Relaxed structures from a DFT study of H2O adsorbed on α-cristobalite SiO2(101) with 4.9 NH2 per nm²

They can include metastable forms and reference structures, such as a clean host or a free molecule. Learned potentials proposed many of the starting structures, and made any amorphous part.

A slab (H26N8O57Si32), relaxed in r2SCAN+rVV10 with the first 40 atoms held:
123
Lattice="12.8567 0 0 -2.0524 12.6918 0 0 0 26" pbc="T T F"
H 7.08 2.814 5
H 3.353 5.987 5
H -0.375 9.16 5
H 8.755 12.333 5
H 1.73 0.184 5.474
H 10.859 3.357 5.474
H 7.132 6.53 5.474
H 3.405 9.703 5.474
O 5.86 1.102 6.332
O 2.133 4.275 6.332
O 11.262 7.448 6.332
O 7.535 10.621 6.332
Si 6.589 2.542 6.355
Si 2.862 5.715 6.355
Si -0.866 8.888 6.355
Si 8.264 12.061 6.355
Si 2.254 0.294 6.843
O 9.267 0.518 6.773
Si 11.383 3.467 6.843
O 5.539 3.691 6.773
Si 7.656 6.64 6.843
O 1.812 6.864 6.773
Si 3.929 9.813 6.843
O 10.941 10.037 6.773
O 0 2.816 6.898
O 9.129 5.989 6.898
O 5.402 9.162 6.898
O 1.675 12.335 6.898
Si 5.232 0.017 7.345
O 2.383 1.84 7.29
Si 1.505 3.19 7.345
O 11.512 5.013 7.29
Si 10.634 6.363 7.345
O 7.785 8.186 7.29
Si 6.907 9.536 7.345
O 4.058 11.358 7.29
O 7.806 2.577 7.414
O 4.078 5.75 7.414
O 0.351 8.923 7.414
O 9.48 12.096 7.414
Si 5.377 4.893 7.847
Si 1.649 8.065 7.847
Si 9.104 1.719 7.853
O 10.409 2.672 7.866
O 6.681 5.847 7.865
O 2.953 9.02 7.866
Si 10.777 11.238 7.851
O -0.773 12.19 7.866
O 5.237 0.651 8.834
O 1.543 3.831 8.819
O 10.683 6.997 8.827
O 6.944 10.163 8.828
O 5.176 4.314 9.34
O 1.447 7.486 9.342
O 10.563 10.674 9.35
O 8.91 1.151 9.353
Si 4.675 0.4 10.323
O 0.216 2.148 10.333
Si 0.95 3.588 10.292
O 9.33 5.329 10.325
Si 10.095 6.753 10.305
O 5.574 8.512 10.348
Si 6.355 9.926 10.307
O 1.857 11.666 10.348
O -0.094 4.764 10.642
O 3.641 1.569 10.747
O 9.065 7.945 10.655
O 5.337 11.128 10.652
Si 5.776 4.485 10.833
Si 2.034 7.631 10.839
Si -1.708 10.821 10.85
Si 9.492 1.313 10.856
O 7.247 3.835 10.93
O -0.233 10.17 10.927
O 10.971 0.673 10.96
O 3.508 6.987 10.951
O 9.602 2.861 11.308
O 5.887 6.036 11.271
O 2.134 9.18 11.299
O -1.583 12.368 11.313
O 5.891 0.43 11.386
Si 12.489 1.064 11.385
O 2.167 3.653 11.356
Si 8.756 4.242 11.379
O 11.292 6.776 11.394
Si 5.022 7.4 11.388
O 7.56 9.946 11.383
Si 1.281 10.553 11.371
Si 3.457 2.786 11.812
O 4.793 3.694 11.844
Si -0.275 5.888 11.808
Si 8.861 9.075 11.805
Si 5.145 12.257 11.804
O 8.51 0.516 11.869
O 1.067 6.813 11.851
O 10.172 10.029 11.871
N -0.163 1.725 12.947
N 8.93 4.906 12.939
N 5.192 8.019 12.967
N 1.45 11.175 12.958
H -0.368 2.716 13.065
H 8.735 5.896 13.061
H 4.992 9.004 13.108
H 1.04 12.088 13.116
H 2.435 5.69 13.199
N -0.484 5.171 13.329
N 8.601 8.346 13.321
N 4.889 11.537 13.325
N 3.121 2.337 13.421
H 2.189 1.974 13.595
H 7.632 8.243 13.601
H 3.924 11.438 13.615
H 12.32 1.208 13.731
H 8.574 4.384 13.726
H 11.436 5.123 13.705
H 4.793 7.471 13.719
H 1.189 10.559 13.716
H 3.823 1.888 13.989
H 2.836 4.448 13.989
H 0.239 5.268 14.028
O 2.625 5.389 14.096
H 9.195 8.582 14.099
H 5.497 11.754 14.097

A slab (H26N8O57Si32), relaxed in r2SCAN+rVV10 with the first 40 atoms held:
123
Lattice="12.8567 0 0 -2.0524 12.6918 0 0 0 26" pbc="T T F"
H 7.08 2.814 5
H 3.353 5.987 5
H -0.375 9.16 5
H 8.755 12.333 5
H 1.73 0.184 5.474
H 10.859 3.357 5.474
H 7.132 6.53 5.474
H 3.405 9.703 5.474
O 5.86 1.102 6.332
O 2.133 4.275 6.332
O 11.262 7.448 6.332
O 7.535 10.621 6.332
Si 6.589 2.542 6.355
Si 2.862 5.715 6.355
Si -0.866 8.888 6.355
Si 8.264 12.061 6.355
Si 2.254 0.294 6.843
O 9.267 0.518 6.773
Si 11.383 3.467 6.843
O 5.539 3.691 6.773
Si 7.656 6.64 6.843
O 1.812 6.864 6.773
Si 3.929 9.813 6.843
O 10.941 10.037 6.773
O 0 2.816 6.898
O 9.129 5.989 6.898
O 5.402 9.162 6.898
O 1.675 12.335 6.898
Si 5.232 0.017 7.345
O 2.383 1.84 7.29
Si 1.505 3.19 7.345
O 11.512 5.013 7.29
Si 10.634 6.363 7.345
O 7.785 8.186 7.29
Si 6.907 9.536 7.345
O 4.058 11.358 7.29
O 7.806 2.577 7.414
O 4.078 5.75 7.414
O 0.351 8.923 7.414
O 9.48 12.096 7.414
Si 1.647 8.066 7.848
Si 9.104 1.719 7.852
O 10.409 2.672 7.865
Si 5.376 4.892 7.852
O 6.681 5.844 7.866
O 2.954 9.017 7.867
Si 10.777 11.238 7.853
O -0.774 12.191 7.865
O 5.273 0.65 8.825
O 1.544 3.829 8.822
O 10.672 6.995 8.827
O 6.946 10.182 8.82
O 1.428 7.5 9.347
O 8.899 1.157 9.353
O 5.173 4.329 9.356
O 10.573 10.674 9.354
Si 4.673 0.42 10.299
O 0.165 2.176 10.323
Si 0.938 3.595 10.293
O 9.299 5.356 10.349
Si 10.081 6.772 10.306
O 5.587 8.522 10.32
Si 6.35 9.947 10.295
O 1.832 11.701 10.334
O 3.66 1.634 10.631
O -0.083 4.795 10.636
O 9.062 7.975 10.649
O 5.321 11.142 10.643
Si 2.02 7.674 10.839
Si 9.465 1.328 10.86
Si 5.74 4.513 10.86
O 3.497 7.039 10.934
Si -1.717 10.846 10.861
O 10.941 0.688 10.976
O 7.209 3.864 10.992
O -0.243 10.203 10.979
O 9.569 2.88 11.305
O 5.842 6.06 11.307
O 2.111 9.22 11.296
O -1.605 12.399 11.298
O 5.868 0.444 11.384
Si 12.461 1.088 11.385
O 2.138 3.622 11.377
Si 8.733 4.263 11.402
O 11.292 6.8 11.381
Si 5.007 7.452 11.388
O 7.549 9.973 11.378
Si 1.275 10.606 11.39
Si 3.439 2.745 11.79
Si -0.272 5.917 11.797
Si 8.848 9.101 11.803
Si 5.122 12.267 11.8
O 8.479 0.535 11.871
O 4.729 3.739 11.882
O 1.07 6.842 11.87
O 10.153 10.06 11.88
N -0.178 1.75 12.943
N 5.181 8.107 12.948
N 8.944 4.918 12.963
N 1.496 11.255 12.951
H -0.378 2.739 13.07
H 8.75 5.908 13.089
H 2.633 5.962 13.132
H 5.042 9.108 13.061
H 1.311 12.246 13.088
N 3.19 2 13.302
H 3.863 5.092 13.284
N -0.515 5.187 13.313
N 8.582 8.357 13.313
N 4.873 11.531 13.315
H 2.211 1.91 13.558
H 11.38 5.108 13.621
H 7.608 8.249 13.575
H 3.903 11.42 13.589
H 12.335 1.226 13.735
H 4.7 7.596 13.679
H 1.16 10.726 13.743
H 8.59 4.396 13.752
O 3.31 5.714 13.774
H 3.737 2.313 14.089
H 0.119 5.37 14.075
H 9.149 8.63 14.101
H 5.455 11.791 14.094

A slab (H26N8O57Si32), relaxed in r2SCAN+rVV10 with the first 40 atoms held:
123
Lattice="12.8567 0 0 -2.0524 12.6918 0 0 0 26" pbc="T T F"
H 7.08 2.814 5
H 3.353 5.987 5
H -0.375 9.16 5
H 8.755 12.333 5
H 1.73 0.184 5.474
H 10.859 3.357 5.474
H 7.132 6.53 5.474
H 3.405 9.703 5.474
O 5.86 1.102 6.332
O 2.133 4.275 6.332
O 11.262 7.448 6.332
O 7.535 10.621 6.332
Si 6.589 2.542 6.355
Si 2.862 5.715 6.355
Si -0.866 8.888 6.355
Si 8.264 12.061 6.355
Si 2.254 0.294 6.843
O 9.267 0.518 6.773
Si 11.383 3.467 6.843
O 5.539 3.691 6.773
Si 7.656 6.64 6.843
O 1.812 6.864 6.773
Si 3.929 9.813 6.843
O 10.941 10.037 6.773
O 0 2.816 6.898
O 9.129 5.989 6.898
O 5.402 9.162 6.898
O 1.675 12.335 6.898
Si 5.232 0.017 7.345
O 2.383 1.84 7.29
Si 1.505 3.19 7.345
O 11.512 5.013 7.29
Si 10.634 6.363 7.345
O 7.785 8.186 7.29
Si 6.907 9.536 7.345
O 4.058 11.358 7.29
O 7.806 2.577 7.414
O 4.078 5.75 7.414
O 0.351 8.923 7.414
O 9.48 12.096 7.414
Si 10.776 11.239 7.848
Si 9.103 1.718 7.853
O 10.408 2.672 7.865
Si 5.376 4.892 7.852
O 6.681 5.846 7.865
Si 1.649 8.065 7.852
O 2.954 9.017 7.866
O -0.774 12.19 7.867
O 5.272 0.663 8.819
O 1.545 3.823 8.825
O 10.673 7.002 8.822
O 6.945 10.168 8.827
O 10.557 10.673 9.347
O 8.899 1.154 9.354
O 5.171 4.331 9.353
O 1.446 7.502 9.356
Si 4.676 0.428 10.295
O 0.158 2.182 10.334
Si 0.947 3.594 10.299
O 9.295 5.348 10.323
Si 10.068 6.768 10.293
O 5.572 8.528 10.349
Si 6.354 9.945 10.306
O 1.861 11.695 10.319
O 3.646 1.622 10.643
O -0.067 4.807 10.631
O 9.046 7.967 10.637
O 5.335 11.147 10.65
Si -1.707 10.846 10.839
Si 9.465 1.326 10.861
Si 5.738 4.5 10.86
Si 2.013 7.685 10.86
O -0.229 10.213 10.934
O 10.94 0.684 10.979
O 7.214 3.862 10.975
O 3.482 7.037 10.992
O 9.577 2.88 11.298
O 5.842 6.052 11.305
O 2.115 9.233 11.307
O -1.615 12.392 11.296
O 5.875 0.455 11.377
Si 12.458 1.087 11.39
O 2.142 3.618 11.383
Si 8.734 4.26 11.384
O 11.269 6.796 11.376
Si 5.005 7.436 11.402
O 7.565 9.973 11.381
Si 1.281 10.624 11.387
Si 3.447 2.748 11.8
Si -0.288 5.917 11.79
Si 8.858 9.09 11.798
Si 5.121 12.273 11.803
O 8.479 0.54 11.88
O 4.752 3.707 11.871
O 1.002 6.912 11.883
O 10.2 10.015 11.87
N 8.952 4.922 12.943
N 1.455 11.28 12.947
N -0.178 1.736 12.951
N 5.217 8.091 12.963
H -0.362 2.727 13.088
H 8.753 5.911 13.07
H -1.096 9.143 13.137
H 5.023 9.081 13.09
H 1.316 12.28 13.061
N 3.198 2.012 13.314
N -0.537 5.172 13.302
H 0.129 8.266 13.287
N 8.615 8.362 13.315
N 4.854 11.531 13.313
H 2.228 1.899 13.587
H 11.34 5.08 13.556
H 7.654 8.282 13.622
H 3.879 11.422 13.574
H 12.343 1.207 13.743
H 8.608 4.398 13.734
H 0.975 10.768 13.679
H 4.864 7.568 13.752
O -0.42 8.891 13.779
H 3.776 2.277 14.095
H 0.008 5.486 14.09
H 9.249 8.544 14.076
H 5.418 11.805 14.101
